Relaxed structures from a DFT study of interstitial H near the interface of amorphous Al2O3 on amorphous InGaZn4O7

They can include metastable forms and reference structures, such as a clean host or a free molecule. Learned potentials proposed many of the starting structures, and made any amorphous part.

A periodic cell (Al104Ga22HIn22O310Zn88, charge -1), relaxed in HSE06:
547
Lattice="11 11 0 -11 11 0 0 0 25.5228" pbc="T T T"
Zn 3.569 4.391 0.039
Al -7.382 12.346 0.032
Al 3.619 12.348 0.026
Zn 3.565 15.398 0.035
Zn 0.558 1.346 0.185
O -2.438 7.763 0.162
Zn 0.557 12.34 0.196
O -5.481 14.889 0.167
O 5.515 14.889 0.16
O -2.444 18.753 0.162
Al -0.309 4.589 0.322
Al -0.309 15.586 0.334
Zn 2.239 6.98 0.355
Zn -0.482 7.909 0.427
Zn -5.914 8.637 0.359
Zn 5.089 8.626 0.362
Zn 2.224 17.989 0.377
Zn -0.488 18.907 0.421
Ga -4.356 11.501 0.493
Ga 6.642 11.496 0.497
O -3.997 9.733 0.558
O 7.001 9.727 0.559
In -3.425 5.829 0.659
In -3.43 16.817 0.665
O -7.8 8.848 0.766
O 3.2 8.841 0.758
O 2.992 5.618 1.415
O -4.995 7.206 1.408
O 6.006 7.194 1.417
Zn -2.387 13.294 1.421
Zn 8.616 13.298 1.413
O 2.994 16.617 1.42
O -7.047 12.86 1.689
O 3.955 12.863 1.684
O -0.57 1.56 1.817
O -0.569 12.556 1.829
O -3.234 3.982 2.054
O -0.132 4.483 2.103
O 0.86 7.61 2.087
In 7.744 8.448 2.097
In -3.258 8.457 2.099
O -4.135 12.364 2.096
O 6.864 12.366 2.097
O -3.233 14.984 2.063
O -0.129 15.48 2.117
O 0.871 18.601 2.084
In -5.292 14.196 2.276
In 5.713 14.202 2.257
Zn 4.454 6.519 2.384
Zn 4.458 17.532 2.374
O -2.36 6.586 2.535
O -2.339 17.588 2.549
Zn 1.356 5.709 2.56
Zn -8.637 8.911 2.612
Zn 2.36 8.916 2.599
Zn 1.366 16.702 2.578
Zn -0.265 10.896 2.813
Zn 10.728 10.896 2.787
O -1.471 9.368 2.934
O -1.466 20.363 2.913
O -9.322 10.692 2.999
O 1.685 10.698 2.991
Ga 3.05 11.966 3.043
Zn 0.325 2.801 3.148
Ga -7.954 11.966 3.05
Zn 0.334 13.792 3.157
O 4.84 4.865 3.313
O 4.87 15.885 3.302
Zn -0.515 7.711 3.542
Zn -0.522 18.695 3.528
In -2.079 4.833 3.635
O -7.212 7.92 3.619
O 3.784 7.925 3.606
O -4.055 9.585 3.618
O 6.948 9.59 3.608
In -2.06 15.823 3.641
O 2.17 2.46 3.783
O -6.604 11.029 3.846
O 4.4 11.022 3.837
Zn 6.299 11.654 3.849
O 2.181 13.457 3.79
Zn -4.7 11.654 3.855
O 1.938 5.487 4.436
Zn 5.284 8.944 4.425
Zn -5.722 8.954 4.441
O -5.421 13.542 4.362
O 5.534 13.556 4.354
O 1.966 16.464 4.446
Ga -2.377 10.013 4.576
Ga 8.628 10.011 4.561
In 3.446 14.86 4.636
O -0.81 3.403 4.672
In 3.39 3.875 4.674
O -0.792 14.388 4.691
Zn -5.259 5.732 4.832
O -0.739 11.161 4.783
O 10.254 11.156 4.761
Zn -5.252 16.693 4.831
O 0.892 8.382 4.868
O 0.902 19.356 4.854
O -1.058 6.306 5.009
O -1.026 17.282 5.013
Zn 2.584 7.339 5.062
Zn 2.601 18.325 5.083
Zn -10.047 10.287 5.249
O -3.435 5.03 5.279
Zn 0.95 10.309 5.313
O -3.336 11.425 5.346
O 7.663 11.424 5.339
O -3.419 16.023 5.282
O 6.322 7.362 5.53
O -4.676 7.38 5.562
In 0.364 4.843 5.729
O -2.093 8.626 5.748
Zn -6.758 11.48 5.739
Zn 4.256 11.47 5.724
In 0.395 15.825 5.737
O -2.086 19.605 5.709
Ga -2.904 6.875 5.907
Zn -1.595 12.55 5.93
Zn 9.395 12.545 5.92
Ga -2.903 17.862 5.891
O -6.357 15.626 6.089
O 4.64 15.649 6.089
O 5.104 9.748 6.185
O -5.91 9.761 6.192
O -8.614 11.205 6.165
O 2.408 11.238 6.206
In -4.56 14.204 6.2
In 6.436 14.235 6.185
O 1.796 3.599 6.623
In -0.3 7.931 6.607
In -0.293 18.901 6.59
O 1.823 14.598 6.678
O 3.228 7.76 6.828
Zn -4.378 10.843 6.918
Zn 6.632 10.822 6.91
O 3.233 18.756 6.853
Zn 1.492 1.658 6.977
O -5.655 12.469 7.037
O 5.366 12.472 7.009
Zn 1.534 12.681 7.041
O 8.172 13.468 7.137
Zn 5.3 8.129 7.202
O -2.837 13.42 7.164
Zn -5.682 8.175 7.253
O 0.534 6.171 7.411
O 0.71 9.514 7.418
O 0.57 17.151 7.425
O 0.695 20.48 7.428
Zn -8.253 9.617 7.458
Zn 2.762 9.601 7.459
O -0.331 1.465 7.559
O -0.29 12.488 7.584
O -2.277 6.945 7.724
O -2.241 17.941 7.697
Zn 4.699 5.123 7.981
Zn 4.701 16.151 7.973
Zn 2.321 6.785 8.208
O -4.728 15.058 8.19
O 6.265 15.069 8.194
Zn 2.329 17.802 8.242
Zn -1.283 2.863 8.543
Ga 2.006 3.802 8.509
O -5.388 6.79 8.545
O 5.624 6.777 8.509
O -4.26 9.678 8.45
O 6.78 9.692 8.458
Zn -1.316 13.853 8.53
Ga 1.989 14.853 8.536
Zn 0.045 10.851 8.642
Zn -6.764 12.216 8.633
Zn 4.249 12.199 8.577
Zn 0.006 21.83 8.616
O -8.525 13.034 8.743
Zn -3.671 5.647 8.841
Zn 7.007 13.393 8.808
O -7.179 10.312 8.933
O 3.839 10.323 8.913
O 2.57 13.134 8.897
Zn -4.036 13.392 8.873
Zn -3.674 16.627 8.863
O 3.094 5.151 9.029
Zn -0.719 5.711 8.973
Zn -0.718 16.713 8.984
In 8.329 8.525 9.117
O 3.136 16.141 9.116
In -2.715 8.546 9.156
O -2.192 4.477 9.343
O -2.179 15.465 9.325
O 0.422 3.985 9.411
O 0.431 15.019 9.45
O -1.467 10.114 9.679
O 9.492 10.134 9.699
O 2.354 7.784 9.81
O 5.693 12.429 9.932
O 2.357 18.74 9.869
O -5.325 12.419 10.002
Zn -5.305 10.298 10.122
Zn 5.725 10.267 10.099
O -2.411 13.027 10.074
O 8.575 13.055 10.076
O -9.86 10.92 10.219
O 1.181 10.968 10.248
O -0.497 7.099 10.292
O -0.543 18.126 10.287
O -3.441 7.084 10.419
Zn -5.456 7.3 10.412
Zn 5.536 7.295 10.373
O -3.446 18.104 10.386
In -8.15 9.611 10.705
In 2.867 9.628 10.685
Ga -2.414 11.358 10.814
Ga 8.578 11.39 10.837
In -8.93 12.652 10.897
In 2.151 12.698 10.975
O -7.43 14.121 10.997
Ga -2.558 3.683 11.115
Ga 1.152 7.252 11.06
Ga -2.549 14.662 11.111
Ga 1.095 18.261 11.083
O 4.78 8.872 11.228
Zn 3.483 16.119 11.235
Zn 3.524 5.029 11.325
O -6.229 8.864 11.254
O -3.751 10.28 11.318
O -4.353 14.902 11.288
Zn 0.444 4.396 11.382
Zn -0.199 9.93 11.382
O 7.177 10.433 11.401
Ga 5.412 13.487 11.399
O 6.622 14.903 11.362
Zn 0.423 15.397 11.413
Zn -0.234 20.946 11.398
Ga -5.691 13.573 11.458
O 3.71 14.193 11.495
Zn -1.977 6.947 11.72
Zn -2.036 17.954 11.743
O -7.589 11.317 11.845
O 3.485 11.329 11.822
O -1.387 15.922 11.844
O -1.373 4.924 11.854
O -6.041 6.155 11.949
O 4.97 6.192 11.904
O 1.234 8.803 12.046
O 1.748 5.767 12.062
O 1.723 16.771 12.064
O 1.203 19.812 12.056
O 0.732 2.652 12.161
O -1.19 11.384 12.166
O 9.82 11.441 12.169
O 0.735 13.641 12.164
O -1.586 19.671 12.643
O -1.556 8.627 12.665
H -6.237 14.95 12.7
Zn -4.517 5.308 12.786
Zn -4.595 16.206 12.815
O -2.541 2.624 12.888
O -2.51 13.602 12.882
Zn -6.265 7.862 12.988
Zn 4.76 7.861 12.966
Zn -3.219 9.571 13.032
Zn 7.757 9.598 13.037
Ga -0.801 1.989 13.138
O -5.313 12.535 13.109
O 5.626 12.649 13.14
Ga -0.798 12.931 13.107
Al -6.866 11.54 13.411
Al 4.117 11.549 13.423
O -2.986 6.237 13.625
O -3.003 17.26 13.576
Zn 0.062 8.567 13.699
Zn 0.026 19.584 13.701
Zn -1.318 5.29 13.809
Zn -1.379 16.251 13.799
O 3.039 7.542 13.897
O 3.014 18.536 13.894
Al 2.004 17.078 14.042
Zn 1.597 2.673 14.141
Al 2.033 6.085 14.051
O -4.647 8.327 14.102
O 6.352 8.336 14.12
Ga -3.863 13.38 14.118
Ga 7.12 13.429 14.12
Zn -6.664 14.297 14.101
Zn 4.309 14.26 14.091
Zn 1.555 13.707 14.163
O 2.732 15.439 14.244
O 0.227 17.679 14.234
O 2.645 4.434 14.292
O 0.263 6.66 14.281
O -6.765 9.986 14.342
O 4.242 10.004 14.341
O -7.768 12.68 14.298
O 3.179 12.671 14.291
O 6.188 15.074 14.346
O 0.21 1.257 14.437
O -0.497 3.72 14.41
O 0.188 12.252 14.439
O -0.43 14.763 14.413
O -4.559 15.073 14.467
O -3.75 10.616 14.626
O 7.22 10.65 14.623
O 1.259 9.636 14.847
O 1.244 20.634 14.859
Al -3.431 7.314 14.982
Al -8.137 8.927 14.954
Al 2.879 8.935 14.952
Al -3.413 18.31 14.962
Al -5.198 9.763 15.249
Al 5.802 9.766 15.261
Al -10.623 11.01 15.574
Al 0.382 11.003 15.572
O -3.171 12.867 15.795
O 7.796 12.897 15.778
O -1.939 18.843 15.828
O -1.982 7.829 15.877
O 4.388 5.668 16.018
O -1.262 10.415 15.984
O 9.719 10.438 15.976
Al -2.854 11.164 16.005
Al 8.13 11.191 15.995
O 4.341 16.691 16.022
O 1.813 17.011 15.998
Al -0.238 3.76 16.117
O 1.896 6.059 16.061
Al 0.246 6.698 16.102
O -6.396 14.235 16.138
Al -0.227 14.802 16.129
Al -5.043 15.77 16.08
Al 5.895 15.778 16.063
Al 0.178 17.724 16.051
Al 2.978 4.425 16.159
O -4.201 6.375 16.23
O 4.597 14.247 16.17
Al 2.959 15.447 16.155
O 1.49 3.264 16.29
O 1.502 14.266 16.277
O -4.133 17.379 16.253
O -0.861 5.418 16.61
O -7.82 8.411 16.599
O 3.208 8.446 16.599
O -5.659 11.157 16.554
O 5.335 11.168 16.567
O -0.898 16.439 16.61
O -4.663 8.889 16.701
O 6.369 8.906 16.711
O -3.593 4.166 16.985
Al -1.26 8.955 16.982
Al -1.265 19.973 16.971
O 0.345 8.193 17.083
O -10.092 11.548 17.079
O 0.928 11.545 17.069
Al -6.156 12.775 17.095
Al 4.845 12.786 17.12
O -3.601 15.159 17.073
O 0.33 19.194 17.079
O -1.154 2.877 17.261
O -1.133 13.896 17.263
Al 3.506 6.482 17.39
Al 3.507 17.497 17.412
Al 1.623 2.005 17.548
Al -2.43 5.365 17.549
Al 1.625 13.009 17.543
Al -3.026 13.532 17.529
Al 7.963 13.543 17.533
Al -2.443 16.377 17.572
O -3.259 10.976 17.742
O 7.738 11.017 17.738
Al -4.58 7.448 17.79
Al 6.429 7.459 17.799
Al 1.945 8.658 17.832
Al 1.92 19.65 17.835
O 3.095 4.71 17.945
O -7.707 12.531 17.941
O 3.067 15.733 17.941
Al -4.921 10.231 17.973
Al 6.084 10.246 17.982
O 3.293 12.539 17.954
O -4.837 13.313 18.206
O 6.172 13.345 18.214
O -5.98 6.56 18.442
O 5.024 6.567 18.433
O -3.216 6.592 18.564
O 2.433 7.2 18.627
O -3.217 17.608 18.596
O 2.418 18.198 18.634
O -1.5 9.427 18.68
O -1.517 20.432 18.674
O -8.787 10.034 18.842
O 1.098 2.937 18.948
O 2.221 10.037 18.851
O 1.102 13.942 18.942
Al -0.802 3.073 19.111
O -1.824 4.579 19.108
O -5.003 8.812 19.083
O 5.993 8.825 19.086
O -2.202 12.889 19.084
O 8.787 12.903 19.101
Al -0.799 14.078 19.109
O -1.812 15.588 19.127
Al -2.057 11.129 19.24
Al 8.94 11.142 19.242
Al -7.671 11.335 19.247
O -5.917 11.11 19.324
O 5.091 11.134 19.329
Al 3.332 11.342 19.256
Al 2.518 4.182 19.497
Al 2.511 15.187 19.493
Al -5.258 14.093 19.71
Al 5.741 14.1 19.726
O -4.548 4.694 20.059
O 1.143 5.296 20.068
Al -5.809 5.932 20.081
Al 5.194 5.93 20.068
Al -0.983 8.505 20.074
O -7.051 14.1 20.112
O 3.947 14.111 20.111
O -4.55 15.686 20.058
O 1.14 16.295 20.079
Al -0.994 19.507 20.068
Al -2.82 5.63 20.151
O 0.741 8.409 20.164
Al -2.817 16.629 20.166
O 0.732 19.414 20.156
Al 2.038 6.957 20.331
O -0.321 11.249 20.268
O 10.675 11.255 20.265
Al 2.03 17.959 20.338
Al -9.82 10.147 20.423
Al 1.185 10.145 20.428
O -1.669 7.002 20.467
O -1.659 17.999 20.479
O 3.577 5.573 20.636
Al -5.949 8.64 20.568
Al 5.053 8.638 20.57
O -3.238 10.806 20.561
O 7.76 10.809 20.561
O 3.573 16.578 20.642
Al -4.893 11.336 20.845
O -8.55 11.416 20.788
O 2.451 11.421 20.795
O -0.473 3.031 20.95
Al 6.108 11.344 20.861
O -0.468 14.024 20.947
O -7.677 8.33 20.978
O 3.326 8.328 20.977
O -5.085 13.059 21.136
O 5.906 13.067 21.149
O -5.141 7.154 21.192
O 5.86 7.15 21.188
Al 0.57 4.365 21.419
Al 0.569 15.357 21.424
O -1.475 9.189 21.649
O -1.476 20.192 21.649
Al -0.252 1.429 21.669
O -5.69 9.983 21.658
O 5.305 9.984 21.659
Al -0.251 12.423 21.669
Al -6.721 13.623 21.843
Al 4.26 13.631 21.849
O 2.184 3.768 22.037
O -2.63 5.552 22.021
O 2.189 14.761 22.042
O -2.629 16.552 22.032
O 1.844 6.636 22.134
O 1.84 17.642 22.14
Al -1.972 7.298 22.189
Al -2.59 10.489 22.228
Al 8.411 10.489 22.228
Al -1.967 18.298 22.195
O -10.052 10.081 22.362
O 0.949 10.082 22.365
Al 3.286 5.329 22.502
O -1.761 12.128 22.526
O 9.24 12.129 22.528
Al 3.284 16.333 22.506
Al -8.647 11.321 22.579
Al 2.35 11.323 22.585
Al -8.013 8.063 22.746
Al 2.988 8.06 22.742
O -7.033 12.144 22.765
O 3.962 12.148 22.772
O -6.281 15.072 22.818
O 4.716 15.079 22.818
O 1.074 1.621 22.924
O 1.07 12.622 22.929
O -0.217 4.823 22.954
O -3.366 7.935 23.005
O 7.634 7.934 23.004
O -4.156 11.321 23
O 6.842 11.323 22.992
O -0.215 15.814 22.96
Al -5.021 7.214 23.08
Al 5.98 7.208 23.077
O -6.783 6.819 23.161
O 4.219 6.816 23.159
Al -2.045 4.589 23.337
O -0.56 7.493 23.264
Al -2.044 15.585 23.345
O -0.558 18.494 23.272
Al -0.382 9.307 23.366
Al -5.927 10.565 23.378
Al 5.07 10.561 23.38
O -3.441 14.379 23.401
O 7.558 14.381 23.398
Al -0.382 20.309 23.366
O -7.738 9.843 23.475
O 3.263 9.842 23.473
Al -3.096 12.659 23.548
Al 7.901 12.661 23.545
Al 0.824 6.357 23.644
Al 0.826 17.357 23.652
Al 1.652 3.268 23.762
Al 1.645 14.268 23.767
O -2.032 9.946 23.891
O 8.965 9.944 23.892
Al -4.956 15.215 24.004
Al 6.044 15.218 24
O 2.281 5.089 24.081
O -5.245 8.864 24.08
O 5.755 8.861 24.081
O 2.276 16.09 24.081
O -4.457 5.877 24.209
O 1.942 7.868 24.205
O -4.458 16.875 24.211
O 1.945 18.867 24.215
Al -3.3 8.892 24.546
Al 7.698 8.887 24.545
O -7.982 13.736 24.756
O 3.017 13.741 24.756
Al -8.88 9.572 24.991
Al 2.12 9.571 24.986
O 0.394 3.168 25.082
O -1.923 4.746 25.116
O 0.301 9.533 25.074
O -5.954 11.411 25.075
O 5.048 11.409 25.075
O 0.395 14.165 25.095
O -1.922 15.74 25.125
O 0.3 20.533 25.075
O -2.98 12.475 25.27
O 8.012 12.474 25.267
O 0.347 6.157 25.411
O 0.343 17.153 25.416
O -8.828 11.324 25.471
O 2.174 11.324 25.465
